Relaxed crystal structures

ScNiP (F-43m), relaxed in r2SCAN:
{"group": "F-43m", "cell": {"a": 5.65}, "sites": [["Sc", "4a", 0, 0, 0], ["P", "4b", 0.5, 0.5, 0.5], ["Ni", "4c", 0.25, 0.25, 0.25]]}

Rb2NiP2 (Cmcm), relaxed in r2SCAN:
{"group": "Cmcm", "cell": {"a": 10.572, "b": 9.579, "c": 5.484}, "sites": [["Rb", "8g", 0.297, 0.11, 0.25], ["Ni", "4c", 0, 0.9682, 0.25], ["P", "8f", 0, 0.1859, 0.0489]]}
